Relaxed structures from a DFT study of these cases:
- Mo(CO)6 adsorbed on a full inhibitor layer of butylamine (bound by BuNH2 → C4H10N* + ½ H2; 5.9 per nm²) on bare Mo(110)
- the reaction Mo(CO)6 → Mo(CO)5* + CO* at a full inhibitor layer of butylamine (bound by BuNH2 → C4H10N* + ½ H2; 5.9 per nm²) on bare Mo(110)
- Mo(CO)6 adsorbed on a full inhibitor layer of butylamine (bound by BuNH2 → C4H10N* + ½ H2; 5.9 per nm²), less one molecule per cell, on bare Mo(110)
- the reaction Mo(CO)6 → Mo(CO)6* (between the inhibitors) at a full inhibitor layer of butylamine (bound by BuNH2 → C4H10N* + ½ H2; 5.9 per nm²), less one molecule per cell, on bare Mo(110)

They can include metastable forms and reference structures, such as a clean host or a free molecule. Learned potentials proposed many of the starting structures, and made any amorphous part.

A slab (C32H80Mo88N8), relaxed in r2SCAN+rVV10 with the first 44 atoms held:
208
Lattice="12.9631 0 0 -6.1003 11.8623 0 0 0 27.5" pbc="T T F"
Mo 6.482 0 6
Mo 9.15 0.539 6
Mo 11.819 1.078 6
Mo 1.525 1.618 6
Mo 4.194 2.157 6
Mo 6.863 2.696 6
Mo 9.532 3.235 6
Mo -0.762 3.774 6
Mo 1.906 4.314 6
Mo 4.575 4.853 6
Mo 7.244 5.392 6
Mo -3.05 5.931 6
Mo -0.381 6.47 6
Mo 2.288 7.01 6
Mo 4.957 7.549 6
Mo 7.625 8.088 6
Mo -2.669 8.627 6
Mo 0 9.166 6
Mo 2.669 9.706 6
Mo 5.338 10.245 6
Mo -4.957 10.784 6
Mo -2.288 11.323 6
Mo 0 0 8.223
Mo 2.669 0.539 8.223
Mo 5.338 1.078 8.223
Mo 8.007 1.618 8.223
Mo 10.676 2.157 8.223
Mo 0.381 2.696 8.223
Mo 3.05 3.235 8.223
Mo 5.719 3.774 8.223
Mo 8.388 4.314 8.223
Mo -1.906 4.853 8.223
Mo 0.763 5.392 8.223
Mo 3.431 5.931 8.223
Mo 6.1 6.47 8.223
Mo 8.769 7.01 8.223
Mo -1.525 7.549 8.223
Mo 1.144 8.088 8.223
Mo 3.813 8.627 8.223
Mo 6.482 9.166 8.223
Mo -3.813 9.706 8.223
Mo -1.144 10.245 8.223
Mo 1.525 10.784 8.223
Mo 4.194 11.323 8.223
Mo 9.148 0.54 10.429
Mo 4.179 2.149 10.423
Mo 1.925 4.324 10.429
Mo 7.252 5.414 10.444
Mo -0.003 9.167 10.428
Mo -4.954 10.788 10.436
Mo 6.484 0.005 10.464
Mo 11.807 1.07 10.466
Mo 1.521 1.604 10.458
Mo 6.857 2.702 10.469
Mo 9.542 3.249 10.478
Mo -0.737 3.792 10.468
Mo 4.591 4.874 10.467
Mo 9.904 5.91 10.453
Mo -0.393 6.454 10.477
Mo 2.281 7.006 10.465
Mo 4.938 7.533 10.467
Mo 7.613 8.073 10.479
Mo -2.663 8.62 10.466
Mo 2.663 9.71 10.467
Mo 5.352 10.248 10.467
Mo -2.294 11.32 10.467
Mo 10.689 2.151 12.518
Mo 0.407 2.675 12.539
Mo 5.76 3.778 12.527
Mo -1.538 7.521 12.515
Mo 6.474 9.15 12.519
Mo 1.525 10.779 12.509
Mo 2.662 0.568 12.571
Mo 3.059 3.217 12.561
Mo 8.428 4.255 12.626
Mo 3.434 5.851 12.624
Mo 8.746 7.053 12.646
Mo 3.779 8.702 12.611
Mo -1.165 10.272 12.648
Mo -0.007 0.023 12.673
Mo 5.345 1.06 12.658
Mo 7.985 1.598 12.665
Mo 0.779 5.42 12.675
Mo 1.158 8.073 12.652
Mo -3.776 9.702 12.652
Mo 4.237 11.316 12.667
Mo -1.882 4.844 12.842
Mo 6.088 6.449 12.814
N 6.669 1.154 14.376
N 9.67 4.103 14.408
N 4.593 6.082 14.435
N 7.492 6.972 14.413
N 2.446 8.465 14.354
N -2.471 9.935 14.381
N 5.537 11.57 14.398
N -0.421 5.298 14.466
H 9.704 3.098 14.616
H 6.709 0.194 14.719
H 2.522 7.559 14.817
H -2.386 9.005 14.79
H 5.642 10.651 14.826
H 4.714 4.043 14.858
H 7.556 6.098 14.928
H 4.491 6.963 14.937
H -0.334 7.343 14.927
H 7.444 9.016 14.905
H 2.378 10.484 14.923
H 11.45 1.686 15.048
H -0.296 4.425 14.975
H 3.545 0.043 15.1
H 6.793 3.04 15.267
C 4.485 4.977 15.401
C 7.28 8.035 15.399
C 2.275 9.485 15.392
C 11.566 0.683 15.489
C -0.489 6.381 15.454
C -2.642 10.878 15.492
C 6.559 2.01 15.563
H 9.639 5.832 15.555
H 0.719 0.891 15.721
C 9.459 4.765 15.696
H 3.437 4.86 15.721
H 6.238 8.026 15.755
H 1.266 9.433 15.826
H 5.522 2.009 15.935
H -1.491 6.44 15.903
H -3.652 10.788 15.915
H 8.404 4.659 16.002
H 10.676 0.494 16.11
H 4.312 9.513 16.053
H 1.544 6.374 16.187
H -0.608 10.817 16.18
H 8.526 1.577 16.291
H -3.715 8.046 16.273
C -0.147 0.666 16.358
H 6.407 5.203 16.356
H -1.594 4.276 16.536
C 3.318 9.347 16.491
C 5.36 5.057 16.644
C 0.528 6.258 16.585
C 8.208 7.917 16.602
C -1.613 10.649 16.589
C 7.494 1.538 16.665
H 6.862 11.506 16.732
C 10.317 4.22 16.826
H 3.308 8.306 16.838
H 7.283 0.477 16.857
H -1.645 9.589 16.877
H 10.1 3.155 16.97
H 0.484 5.238 16.993
H 8.138 6.892 16.986
H -0.313 2.653 17.144
H 5.313 4.076 17.13
H 5.067 7.112 17.245
H 0.316 8.277 17.304
H 3.035 11.302 17.329
H -4.994 9.91 17.377
C -0.207 1.634 17.529
H 4.358 0.704 17.555
C 4.953 6.108 17.666
C 0.268 7.259 17.707
C 7.893 8.88 17.737
C 3.107 10.27 17.68
H 7.573 3.37 17.785
C -1.835 11.508 17.825
H 1.929 1.774 17.851
H 3.888 5.986 17.892
C 7.376 2.31 17.971
H -2.715 6.046 17.951
H 11.853 1.437 18.121
C 10.115 4.974 18.135
H -0.759 7.128 18.065
H 6.853 8.739 18.051
H 2.143 10.036 18.15
H -2.865 11.373 18.174
H 6.342 2.253 18.333
H 5.181 10.464 18.269
C 1.022 1.557 18.422
H 9.079 4.855 18.473
H 2.258 7.342 18.575
H -3.098 8.815 18.637
H 0.168 11.3 18.627
H 9.355 1.794 18.696
H 6.833 6.127 18.748
C 4.225 10.167 18.708
H 1.133 0.556 18.849
H -0.854 4.661 18.924
C 1.23 7.131 18.879
C -4.144 8.689 18.931
C 8.32 1.791 19.049
C 5.765 6.007 18.951
C -0.867 11.17 18.951
H 4.332 9.142 19.074
H 0.965 2.268 19.249
C -1.894 4.525 19.234
H 8.074 0.764 19.327
H 1.211 6.12 19.296
H -0.983 10.128 19.263
H 5.63 5.029 19.421
H 8.716 7.685 19.352
H 10.934 3.467 19.468
H 4.041 10.812 19.57
H 5.478 6.771 19.677
H 0.975 7.828 19.681
H -4.355 9.407 19.726
H -1.024 11.802 19.827
H 8.274 2.403 19.952
H -2.044 5.095 20.153

A slab (C38H80Mo89N8O6), relaxed in r2SCAN+rVV10 with the first 44 atoms held:
221
Lattice="12.9631 0 0 -6.1003 11.8623 0 0 0 30" pbc="T T F"
Mo 6.482 0 6
Mo 9.15 0.539 6
Mo 11.819 1.078 6
Mo 1.525 1.618 6
Mo 4.194 2.157 6
Mo 6.863 2.696 6
Mo 9.532 3.235 6
Mo -0.762 3.774 6
Mo 1.906 4.314 6
Mo 4.575 4.853 6
Mo 7.244 5.392 6
Mo -3.05 5.931 6
Mo -0.381 6.47 6
Mo 2.288 7.01 6
Mo 4.957 7.549 6
Mo 7.625 8.088 6
Mo -2.669 8.627 6
Mo 0 9.166 6
Mo 2.669 9.706 6
Mo 5.338 10.245 6
Mo -4.957 10.784 6
Mo -2.288 11.323 6
Mo 0 0 8.223
Mo 2.669 0.539 8.223
Mo 5.338 1.078 8.223
Mo 8.007 1.618 8.223
Mo 10.676 2.157 8.223
Mo 0.381 2.696 8.223
Mo 3.05 3.235 8.223
Mo 5.719 3.774 8.223
Mo 8.388 4.314 8.223
Mo -1.906 4.853 8.223
Mo 0.763 5.392 8.223
Mo 3.431 5.931 8.223
Mo 6.1 6.47 8.223
Mo 8.769 7.01 8.223
Mo -1.525 7.549 8.223
Mo 1.144 8.088 8.223
Mo 3.813 8.627 8.223
Mo 6.482 9.166 8.223
Mo -3.813 9.706 8.223
Mo -1.144 10.245 8.223
Mo 1.525 10.784 8.223
Mo 4.194 11.323 8.223
Mo 9.177 0.544 10.429
Mo 1.524 1.621 10.444
Mo 4.217 2.094 10.401
Mo 9.55 3.271 10.446
Mo 1.922 4.343 10.441
Mo 7.244 5.418 10.439
Mo 9.879 5.925 10.444
Mo -2.693 8.625 10.442
Mo -0.017 9.176 10.427
Mo 2.656 9.678 10.447
Mo -4.981 10.775 10.419
Mo 0.4 11.847 10.446
Mo 11.845 1.107 10.459
Mo 6.86 2.67 10.452
Mo -0.766 3.821 10.475
Mo 4.589 4.838 10.486
Mo -0.413 6.483 10.456
Mo 2.278 6.983 10.52
Mo 4.921 7.519 10.507
Mo 7.6 8.066 10.459
Mo 5.357 10.243 10.472
Mo -2.268 11.318 10.477
Mo 5.815 3.742 12.512
Mo -1.569 7.54 12.498
Mo 1.458 10.808 12.536
Mo 4.109 11.271 12.493
Mo 2.57 0.44 12.587
Mo 8.079 1.605 12.571
Mo 10.746 2.105 12.593
Mo 0.49 2.846 12.588
Mo 8.399 4.22 12.622
Mo 8.695 7.06 12.628
Mo 1.137 8.151 12.637
Mo 6.382 9.239 12.642
Mo -3.798 9.675 12.637
Mo -1.176 10.222 12.628
Mo 3.258 3.047 12.651
Mo 0.608 5.491 12.746
Mo 3.716 8.681 12.67
Mo -0.002 0.046 12.794
Mo -2.006 4.928 12.811
Mo 3.482 5.756 12.759
Mo 6.078 6.493 12.786
Mo 5.44 1.047 13.002
C 1.896 4.021 13.873
C -0.594 1.626 14.033
C 3.529 1.246 14.196
N 7.14 0.809 14.31
O 2.052 5.298 14.305
N -2.386 9.468 14.311
N 6.214 10.576 14.339
N 9.558 4.193 14.409
N 7.519 6.929 14.411
N 2.415 8.233 14.404
N -0.697 5.327 14.45
N 4.77 6.103 14.451
H -2.327 8.464 14.533
H 9.848 3.242 14.621
H 4.313 11.53 14.639
O 11.259 1.903 14.673
H 1.031 11.7 14.653
H 2.461 7.277 14.755
O 4.616 1.091 14.869
H -0.57 4.426 14.915
H 7.54 6.021 14.859
H 4.595 7.008 14.887
Mo 1.574 2.018 15.03
H -0.557 7.327 15.033
H 6.992 10.542 14.994
H 7.793 8.858 15.145
C 4.994 10.782 15.126
H 4.44 9.844 15.21
H 4.549 4.194 15.319
H 2.27 10.116 15.334
H 6.851 2.595 15.365
C 7.367 1.642 15.518
H 6.132 4.905 15.546
C 5.057 5.141 15.534
C -0.718 6.347 15.507
C 7.334 7.925 15.48
H -2.663 11.177 15.471
H 8.44 1.868 15.588
H 6.262 8.137 15.619
C 2.064 9.064 15.573
C -2.609 10.106 15.624
C 9.241 4.775 15.714
H 9.42 5.849 15.679
H 0.984 8.992 15.755
H 8.167 4.636 15.925
H -1.708 6.383 15.981
H -3.588 9.79 15.999
C 1.464 0.508 16.284
H 12.107 0.314 16.355
C 2.882 2.538 16.405
H 0.769 5.107 16.441
H 1.183 6.782 16.444
H -0.605 10.203 16.414
C 0.38 2.698 16.461
C 5.32 11.346 16.498
C 0.346 6.102 16.589
H -1.898 4.293 16.743
C -1.582 9.799 16.706
H 5.823 0.877 16.801
H 9.823 0.851 16.8
C 6.907 1.003 16.819
C 7.92 7.54 16.831
H 9.016 7.593 16.795
H -1.462 8.713 16.812
H 7.35 0.004 16.911
H 9.849 3.061 16.861
C 9.994 4.146 16.874
C 4.659 5.667 16.911
H 4.88 6.741 16.944
H 2.872 7.577 16.895
C 2.792 8.664 16.856
H 3.823 9.033 16.858
H 3.576 5.562 17.044
H 7.67 6.5 17.053
H 5.861 10.573 17.055
O -4.69 11.66 17.201
O 3.555 2.683 17.331
C 4.149 11.847 17.314
H 3.363 11.095 17.362
O -0.175 2.92 17.453
H 6.992 2.89 17.812
H 7.649 9.462 17.768
H 6.467 5.163 17.938
H -2.07 11.491 17.939
C 7.318 1.865 18.005
H 5.229 3.932 18.048
C -0.159 6.213 18.019
H 6.317 8.347 18.009
C 7.413 8.414 17.97
H 1.755 10.181 17.986
C -2.032 10.4 18.038
H 8.408 1.903 18.065
C 5.392 5.008 18.071
H -1.023 5.562 18.145
C 2.06 9.137 18.106
C 9.546 4.715 18.218
H -0.517 7.23 18.215
H 1.128 8.574 18.197
H -3.063 10.091 18.228
H 8.455 4.651 18.286
H 9.783 5.784 18.253
C 10.688 0.369 18.722
H 11.369 1.221 18.698
H 1.198 4.779 18.898
H 1.809 6.432 18.902
C 0.911 5.825 19.029
H -0.143 10.347 19.111
C -1.175 10.024 19.236
H 5.119 11.403 19.199
H 5.658 1.346 19.299
C 6.749 1.392 19.333
C 7.998 8.007 19.316
H -3.874 8.084 19.307
H 3.799 9.592 19.311
H 9.838 0.624 19.358
H -1.721 3.995 19.381
C 10.152 4.014 19.426
C 4.966 5.555 19.425
H -1.168 8.942 19.396
C 2.887 8.995 19.374
H 9.816 2.978 19.484
H 5.132 6.634 19.487
H 3.184 7.958 19.54
H 7.116 0.394 19.586
H 3.905 5.367 19.605
H 7.743 6.972 19.559
H 7.033 2.064 20.146
H 0.565 5.954 20.057
H 7.627 8.643 20.121
H -1.559 10.489 20.147
H 5.527 5.086 20.236
H 2.33 9.325 20.253
H 9.86 4.512 20.353

A slab (C38H80Mo89N8O6), relaxed in r2SCAN+rVV10 with the first 44 atoms held:
221
Lattice="12.9631 0 0 -6.1003 11.8623 0 0 0 30" pbc="T T F"
Mo 6.482 0 6
Mo 9.15 0.539 6
Mo 11.819 1.078 6
Mo 1.525 1.618 6
Mo 4.194 2.157 6
Mo 6.863 2.696 6
Mo 9.532 3.235 6
Mo -0.762 3.774 6
Mo 1.906 4.314 6
Mo 4.575 4.853 6
Mo 7.244 5.392 6
Mo -3.05 5.931 6
Mo -0.381 6.47 6
Mo 2.288 7.01 6
Mo 4.957 7.549 6
Mo 7.625 8.088 6
Mo -2.669 8.627 6
Mo 0 9.166 6
Mo 2.669 9.706 6
Mo 5.338 10.245 6
Mo -4.957 10.784 6
Mo -2.288 11.323 6
Mo 0 0 8.223
Mo 2.669 0.539 8.223
Mo 5.338 1.078 8.223
Mo 8.007 1.618 8.223
Mo 10.676 2.157 8.223
Mo 0.381 2.696 8.223
Mo 3.05 3.235 8.223
Mo 5.719 3.774 8.223
Mo 8.388 4.314 8.223
Mo -1.906 4.853 8.223
Mo 0.763 5.392 8.223
Mo 3.431 5.931 8.223
Mo 6.1 6.47 8.223
Mo 8.769 7.01 8.223
Mo -1.525 7.549 8.223
Mo 1.144 8.088 8.223
Mo 3.813 8.627 8.223
Mo 6.482 9.166 8.223
Mo -3.813 9.706 8.223
Mo -1.144 10.245 8.223
Mo 1.525 10.784 8.223
Mo 4.194 11.323 8.223
Mo 9.171 0.548 10.436
Mo 4.218 2.105 10.375
Mo 1.91 4.353 10.417
Mo 7.238 5.417 10.436
Mo 9.879 5.914 10.443
Mo -2.696 8.617 10.444
Mo -0.016 9.166 10.417
Mo 2.666 9.675 10.448
Mo -4.979 10.778 10.429
Mo 0.397 11.828 10.434
Mo 11.848 1.106 10.47
Mo 1.545 1.611 10.476
Mo 6.857 2.677 10.468
Mo 9.541 3.263 10.454
Mo -0.768 3.81 10.479
Mo 4.594 4.852 10.494
Mo -0.415 6.478 10.452
Mo 2.278 6.988 10.513
Mo 4.933 7.526 10.504
Mo 7.605 8.068 10.464
Mo 5.362 10.248 10.472
Mo -2.284 11.295 10.468
Mo 5.824 3.768 12.547
Mo -1.558 7.517 12.493
Mo 1.452 10.787 12.516
Mo 4.122 11.274 12.502
Mo 2.638 0.43 12.621
Mo 8.07 1.575 12.597
Mo 10.735 2.088 12.606
Mo 0.496 2.858 12.597
Mo 3.199 3.12 12.592
Mo 8.373 4.212 12.627
Mo 8.695 7.049 12.619
Mo 1.144 8.14 12.638
Mo 6.387 9.261 12.644
Mo -1.176 10.178 12.644
Mo 5.399 0.956 12.739
Mo 3.72 8.695 12.676
Mo -3.781 9.668 12.658
Mo 0.042 0.064 12.813
Mo -2.012 4.912 12.81
Mo 0.608 5.484 12.753
Mo 3.459 5.835 12.753
Mo 6.072 6.496 12.79
C 1.935 4.079 13.895
C -0.572 1.646 14.034
C 3.688 1.575 14.037
O 4.7 2.498 14.131
N 6.945 0.762 14.267
O 2.054 5.351 14.335
N -2.376 9.496 14.346
N 9.538 4.166 14.407
N 7.523 6.943 14.402
N 2.4 8.289 14.413
N 6.228 10.596 14.354
N -0.707 5.305 14.453
N 4.745 6.214 14.456
H 9.827 3.216 14.626
H -2.341 8.505 14.606
H 4.317 11.546 14.618
H 0.865 11.662 14.626
O 11.293 1.91 14.689
H 2.461 7.345 14.792
H -0.58 4.407 14.925
H 7.529 6.041 14.865
H 4.595 7.141 14.852
Mo 1.665 2.039 15.039
H -0.618 7.312 15.017
H 6.991 10.541 15.024
H 7.857 8.877 15.099
C 4.994 10.803 15.12
H 6.85 2.632 15.211
H 4.44 9.864 15.203
H 2.23 10.197 15.286
C 7.207 1.622 15.44
H 4.455 4.362 15.415
H -2.476 11.283 15.433
C -0.754 6.331 15.501
C 7.377 7.96 15.456
C 2.012 9.152 15.547
H 8.292 1.697 15.594
H 6.059 5.019 15.616
C 4.993 5.293 15.586
H 6.313 8.201 15.604
C -2.563 10.212 15.625
C 9.203 4.754 15.706
H 9.404 5.823 15.675
H 0.926 9.084 15.689
H 8.12 4.637 15.892
H -1.746 6.344 15.972
H -3.587 10.034 15.967
C 1.496 0.533 16.283
H 12.093 0.329 16.377
C 2.955 2.603 16.408
C 0.447 2.7 16.445
H 0.79 5.163 16.438
H 1.109 6.862 16.462
H -0.604 10.1 16.526
C 5.275 11.384 16.497
H 5.469 1.123 16.598
C 0.311 6.132 16.591
H 9.815 0.95 16.692
C 6.557 1.12 16.717
H -1.97 4.202 16.764
H -3.897 7.638 16.766
C 7.97 7.583 16.805
C -1.63 9.8 16.758
H 6.858 0.079 16.893
H 9.712 3.032 16.886
C 9.913 4.109 16.884
C 4.599 5.891 16.934
H 4.825 6.965 16.918
H 2.766 7.706 16.942
H -1.625 8.705 16.852
C 2.687 8.791 16.869
H 3.716 9.162 16.904
H 7.723 6.543 17.031
H 3.515 5.798 17.065
H 5.763 10.606 17.097
C 10.176 0.076 17.241
O -4.731 11.698 17.204
O 3.599 2.815 17.346
H 3.257 11.219 17.254
O -0.129 2.948 17.421
H 6.753 3.029 17.652
H 7.685 9.507 17.732
C 6.977 1.986 17.896
C 7.457 8.459 17.94
H 1.597 10.333 17.913
H 8.064 1.929 18.006
H 6.392 5.407 18.005
C -0.218 6.201 18.015
H 6.363 8.384 17.977
H -2.063 11.515 17.983
C 5.312 5.284 18.136
H -1.035 5.489 18.127
H 0.966 8.726 18.133
C 1.899 9.292 18.072
C -2.087 10.423 18.077
H 5.124 4.214 18.177
C 9.472 4.721 18.21
H 9.75 5.78 18.227
H -0.646 7.19 18.21
H -3.138 10.17 18.232
H 8.378 4.698 18.267
C 10.553 0.47 18.663
H 11.248 1.31 18.661
H 1.234 4.865 18.898
H 1.714 6.561 18.927
C 0.864 5.885 19.036
H 5.224 1.664 19.131
C 6.311 1.611 19.211
H -0.25 10.305 19.24
H 4.945 11.503 19.178
H 9.677 0.75 19.253
H -3.831 8.131 19.28
C 8.041 8.062 19.289
H 3.579 9.781 19.345
C -1.294 10 19.304
H -1.835 3.939 19.388
C 10.04 4.022 19.437
H 5.059 6.998 19.45
H -1.313 8.915 19.439
C 2.664 9.186 19.381
H 6.576 0.593 19.508
H 9.643 3.01 19.526
C 4.888 5.918 19.454
H 7.778 7.032 19.544
H 3.826 5.747 19.643
H 2.952 8.155 19.591
H 6.623 2.282 20.015
H 0.497 5.975 20.06
H 7.674 8.709 20.088
H 2.067 9.542 20.223
H -1.714 10.451 20.206
H 5.446 5.497 20.293
H 9.783 4.563 20.35
